Relaxed structures: Pm-3m K3OI(110) on I-42d CuInSe2(110)

4 cells of K3OI(110) on 3 of CuInSe2(110), with [1-10] along [1-11]; the film is strained by −4.4% and −4.7% in the plane and +2.9% along its normal. The learned potential PET-MAD placed the film on the substrate, for up to three pairs of terminations. DFT then relaxed up to 6 Å on each side of the interface, with the rest of the substrate held and the rest of the film rigid, and the same atoms of each slab alone.

The interface (33 Cu, 20 I, 33 In, 60 K, 20 O and 66 Se atoms), relaxed in r2SCAN+rVV10:
232
Lattice="7.1032 0 0 -0.067 20.0671 0 0 0 56" pbc="T T F"
Se 2.552 0.927 7.202
Se 0.162 7.616 7.202
Se 4.876 14.305 7.202
Se 4.715 4.078 7.369
Se 2.325 10.767 7.369
Se 7.038 17.456 7.369
Cu 2.667 3.074 8.091
In 5.195 6.515 8.074
Cu 0.277 9.763 8.091
In 2.805 13.204 8.074
Cu 4.99 16.452 8.091
In 0.415 19.893 8.074
Cu 3.309 0.126 9.311
Cu 0.919 6.815 9.311
Cu 5.632 13.504 9.311
Se 1.193 4.343 9.415
Se 5.906 11.032 9.415
Se 3.516 17.721 9.415
In 5.916 3.265 9.516
In 3.526 9.954 9.516
In 1.136 16.643 9.516
Se 5.732 0.689 9.647
Se 3.342 7.378 9.647
Se 0.952 14.067 9.647
Se 2.285 0.762 11.415
Se 6.998 7.451 11.415
Se 4.608 14.14 11.415
In 2.359 3.377 11.538
Cu 4.705 6.684 11.522
In -0.031 10.066 11.538
Cu 2.314 13.372 11.522
In 4.682 16.756 11.538
Cu 7.028 20.061 11.522
Se 4.801 4.273 11.673
Se 2.411 10.962 11.673
Se 0.021 17.651 11.673
Se 5.988 0.937 13.463
Se 3.598 7.626 13.463
Se 1.207 14.315 13.463
In 3.552 0 13.587
Cu 5.908 3.345 13.587
In 1.161 6.689 13.587
Cu 3.518 10.034 13.587
In 5.875 13.378 13.587
Cu 1.128 16.723 13.587
Se 1.099 4.08 13.71
Se 5.812 10.769 13.71
Se 3.422 17.458 13.71
Se 4.65 4.08 15.509
Se 2.26 10.769 15.509
Se 6.973 17.458 15.509
In 0 0 15.632
Cu 2.357 3.345 15.632
In 4.713 6.689 15.632
Cu -0.034 10.034 15.632
In 2.323 13.378 15.632
Cu 4.68 16.723 15.632
Se 2.436 0.937 15.756
Se 0.046 7.626 15.756
Se 4.759 14.315 15.756
Se 1.241 4.282 17.555
Se 5.954 10.971 17.555
Se 3.564 17.66 17.555
Cu 3.552 0 17.678
In 5.908 3.345 17.678
Cu 1.161 6.689 17.678
In 3.518 10.034 17.678
Cu 5.875 13.378 17.678
In 1.128 16.723 17.678
Se 5.845 0.735 17.802
Se 3.455 7.424 17.802
Se 1.065 14.113 17.802
Se 2.294 0.735 19.6
Se 7.007 7.424 19.6
Se 4.617 14.113 19.6
Cu 0 0 19.724
In 2.357 3.345 19.724
Cu 4.713 6.689 19.724
In -0.034 10.034 19.724
Cu 2.323 13.378 19.724
In 4.68 16.723 19.724
Se 4.793 4.282 19.847
Se 2.403 10.971 19.847
Se 0.012 17.66 19.847
Se 5.988 0.937 21.646
Se 3.598 7.626 21.646
Se 1.207 14.315 21.646
In 3.552 0 21.769
Cu 5.908 3.345 21.769
In 1.161 6.689 21.769
Cu 3.518 10.034 21.769
In 5.875 13.378 21.769
Cu 1.128 16.723 21.769
Se 1.099 4.08 21.893
Se 5.812 10.769 21.893
Se 3.422 17.458 21.893
Se 4.655 4.079 23.673
Se 2.251 10.745 23.682
Se 6.984 17.447 23.69
In 4.691 6.682 23.814
In 2.297 13.35 23.807
In 7.005 20.04 23.81
Se 2.38 0.995 23.927
Cu 2.348 3.412 23.869
Se 0.022 7.649 23.948
Cu 7.036 10.084 23.902
Se 4.72 14.338 23.917
Cu 4.656 16.795 23.937
Se 1.216 4.512 25.702
Se 3.489 17.969 25.743
In 6.015 3.373 25.797
In 3.584 10.096 25.848
Se 5.924 11.162 25.761
In 1.224 16.8 25.883
Se 5.758 0.776 25.953
Se 3.439 7.462 25.98
Cu 5.743 13.606 26.032
Se 1.053 14.163 25.958
Cu 3.276 0.338 26.093
Cu 0.91 6.934 26.112
In 5.207 16.169 26.652
In 2.729 2.851 26.989
In 0.363 9.424 26.962
Cu 5.224 6.493 27.181
Cu 2.64 13.097 27.33
Cu 0.169 19.769 27.328
Se 4.791 4.214 27.933
Se 2.319 10.864 27.984
Se -0.044 17.549 28.044
Se 4.586 14.081 28.117
Se 2.147 0.681 28.209
Se -0.018 7.265 28.352
K 4.753 1.489 30.039
K 4.333 6.647 30.24
K 4.609 11.585 30.17
K 4.45 16.655 30.214
K 6.799 4.092 31.105
K 6.81 14.142 31.083
K 6.88 19.103 31.249
K 6.839 9.076 31.295
O 6.444 1.561 31.834
O 6.311 6.571 31.805
O 6.404 11.611 31.847
O 6.339 16.62 31.858
I 3.064 4.009 31.956
I 3.042 14.098 32.044
I 3.069 9.133 32.096
I 3.099 19.146 32.06
K 1.205 1.562 33.581
K 1.146 6.541 33.574
K 1.154 11.641 33.603
K 1.142 16.599 33.596
K 4.84 1.582 33.774
K 4.78 6.55 33.8
K 4.802 11.637 33.807
K 4.777 16.599 33.816
K 2.934 4.065 35.537
K 2.914 9.089 35.585
K 2.903 14.108 35.579
K 2.898 19.126 35.57
O 2.945 1.567 35.696
O 2.907 6.571 35.677
I 6.493 9.082 35.74
O 2.907 11.6 35.706
O 2.886 16.615 35.703
I 6.513 4.075 35.761
I 6.483 14.111 35.786
I 6.472 19.125 35.757
K 1.173 1.563 37.584
K 4.723 1.567 37.583
K 1.157 6.58 37.584
K 4.706 6.583 37.583
K 1.14 11.596 37.584
K 4.69 11.6 37.583
K 1.123 16.613 37.584
K 4.673 16.617 37.583
O 6.493 1.561 39.493
I 2.951 4.073 39.499
K 6.508 4.068 39.499
O 6.476 6.577 39.493
I 2.934 9.09 39.499
K 6.491 9.085 39.499
O 6.46 11.594 39.493
I 2.917 14.106 39.499
K 6.474 14.102 39.499
O 6.443 16.611 39.493
I 2.9 19.123 39.499
K 6.458 19.119 39.499
K 1.171 1.567 41.411
K 4.725 1.563 41.412
K 1.155 6.583 41.411
K 4.708 6.58 41.412
K 1.138 11.6 41.411
K 4.691 11.596 41.412
K 1.121 16.617 41.411
K 4.675 16.613 41.412
O 2.941 1.561 43.321
K 2.956 4.068 43.327
I 6.502 4.073 43.327
O 2.925 6.577 43.321
K 2.94 9.085 43.327
I 6.485 9.09 43.327
O 2.908 11.594 43.321
K 2.923 14.102 43.327
I 6.469 14.106 43.327
O 2.891 16.611 43.321
K 2.906 19.119 43.327
I 6.452 19.123 43.327
K 4.797 1.565 45.137
K 4.781 6.581 45.137
K 4.764 11.598 45.137
K 4.747 16.615 45.137
K 1.243 1.561 45.341
K 1.226 6.578 45.341
K 1.209 11.594 45.341
K 1.192 16.611 45.341
O 6.42 1.564 47.144
I 3.159 4.065 47.079
O 6.403 6.581 47.144
I 3.143 9.082 47.079
O 6.386 11.598 47.144
I 3.126 14.099 47.079
O 6.369 16.615 47.144
I 3.109 19.116 47.079
K 6.862 4.073 47.282
K 6.845 9.09 47.282
K 6.828 14.106 47.282
K 6.811 19.123 47.282
K 4.713 1.56 48.809
K 4.696 6.577 48.809
K 4.68 11.593 48.809
K 4.663 16.61 48.809

The strained slab of Pm-3m K3OI(110) alone (20 I, 60 K and 20 O atoms), relaxed in r2SCAN+rVV10:
100
Lattice="7.1032 0 0 -0.067 20.0671 0 0 0 32" pbc="T T F"
K 4.654 1.561 6.728
K 4.637 6.578 6.728
K 4.62 11.595 6.728
K 4.603 16.611 6.728
K 6.838 4.074 8.189
K 6.821 9.091 8.189
K 6.804 14.108 8.189
K 6.787 19.125 8.189
O 6.39 1.565 8.339
O 6.373 6.581 8.339
O 6.357 11.598 8.339
O 6.34 16.615 8.339
I 3.127 4.067 8.419
I 3.11 9.083 8.419
I 3.093 14.1 8.419
I 3.076 19.117 8.419
K 1.224 1.559 10.153
K 1.207 6.576 10.153
K 1.19 11.593 10.153
K 1.173 16.61 10.153
K 4.803 1.561 10.355
K 4.786 6.577 10.355
K 4.769 11.594 10.355
K 4.753 16.611 10.355
O 2.922 1.561 12.156
K 2.953 4.07 12.153
I 6.53 4.071 12.172
O 2.905 6.578 12.156
K 2.937 9.087 12.153
I 6.514 9.088 12.172
O 2.889 11.595 12.156
K 2.92 14.104 12.153
I 6.497 14.105 12.172
O 2.872 16.612 12.156
K 2.903 19.121 12.153
I 6.48 19.122 12.172
K 1.162 1.561 14.073
K 4.712 1.565 14.072
K 1.145 6.578 14.073
K 4.695 6.582 14.072
K 1.129 11.595 14.073
K 4.678 11.599 14.072
K 1.112 16.612 14.073
K 4.662 16.615 14.072
O 6.482 1.559 15.982
I 2.939 4.071 15.988
K 6.497 4.067 15.988
O 6.465 6.576 15.982
I 2.923 9.088 15.988
K 6.48 9.084 15.988
O 6.448 11.592 15.982
I 2.906 14.105 15.988
K 6.463 14.1 15.988
O 6.431 16.609 15.982
I 2.889 19.122 15.988
K 6.446 19.117 15.988
K 1.16 1.565 17.9
K 4.714 1.561 17.901
K 1.143 6.582 17.9
K 4.697 6.578 17.901
K 1.127 11.599 17.9
K 4.68 11.595 17.901
K 1.11 16.615 17.9
K 4.663 16.612 17.901
O 2.93 1.559 19.809
K 2.945 4.067 19.816
I 6.491 4.071 19.816
O 2.913 6.576 19.809
K 2.928 9.084 19.816
I 6.474 9.088 19.816
O 2.897 11.592 19.809
K 2.911 14.1 19.816
I 6.457 14.105 19.816
O 2.88 16.609 19.809
K 2.895 19.117 19.816
I 6.441 19.122 19.816
K 4.786 1.563 21.626
K 4.769 6.58 21.626
K 4.753 11.597 21.626
K 4.736 16.613 21.626
K 1.231 1.559 21.83
K 1.215 6.576 21.83
K 1.198 11.593 21.83
K 1.181 16.61 21.83
O 6.408 1.563 23.632
I 3.148 4.064 23.568
O 6.391 6.58 23.632
I 3.131 9.08 23.568
O 6.375 11.596 23.632
I 3.115 14.097 23.568
O 6.358 16.613 23.632
I 3.098 19.114 23.568
K 6.851 4.071 23.771
K 6.834 9.088 23.771
K 6.817 14.105 23.771
K 6.8 19.122 23.771
K 4.702 1.558 25.298
K 4.685 6.575 25.298
K 4.668 11.592 25.298
K 4.652 16.609 25.298
